Relaxed crystal structures

Y2Mo2C3 (C2/m), relaxed in r2SCAN:
{"group": "C2/m", "cell": {"a": 11.755, "b": 3.345, "c": 5.727, "beta": 112.71}, "sites": [["Y", "4i", 0.3902, 0, 0.1764], ["Mo", "4i", 0.1577, 0, 0.3249], ["C", "2a", 0, 0, 0], ["C", "4i", 0.2487, 0, 0.7313]]}

Y2Mo2C3 (C2/m), relaxed in PBEsol:
{"group": "C2/m", "cell": {"a": 11.654, "b": 3.308, "c": 5.673, "beta": 112.41}, "sites": [["Y", "4i", 0.3902, 0, 0.1763], ["Mo", "4i", 0.1573, 0, 0.3259], ["C", "2a", 0, 0, 0], ["C", "4i", 0.2484, 0, 0.7329]]}

Y12Re5C15 (P-62m), relaxed in r2SCAN:
{"group": "P-62m", "cell": {"a": 10.739, "c": 5.097}, "sites": [["Y", "3f", 0.2062, 0, 0], ["Y", "3f", 0.5738, 0, 0], ["Y", "6k", 0.1865, 0.4557, 0.5], ["Re", "2c", "1/3", "2/3", 0], ["Re", "3g", 0.8466, 0, 0.5], ["C", "3g", 0.2122, 0, 0.5], ["C", "3g", 0.5416, 0, 0.5], ["C", "3g", 0.6677, 0, 0.5], ["C", "6j", 0.1908, 0.4699, 0]]}

YTaC2 (Pnma), relaxed in r2SCAN:
{"group": "Pnma", "cell": {"a": 5.752, "b": 3.5, "c": 11.032}, "sites": [["Y", "4c", 0.0854, 0.25, 0.14], ["Ta", "4c", 0.4045, 0.25, 0.8924], ["C", "4c", 0.7193, 0.25, 0.0184], ["C", "4c", 0.1488, 0.25, 0.7523]]}
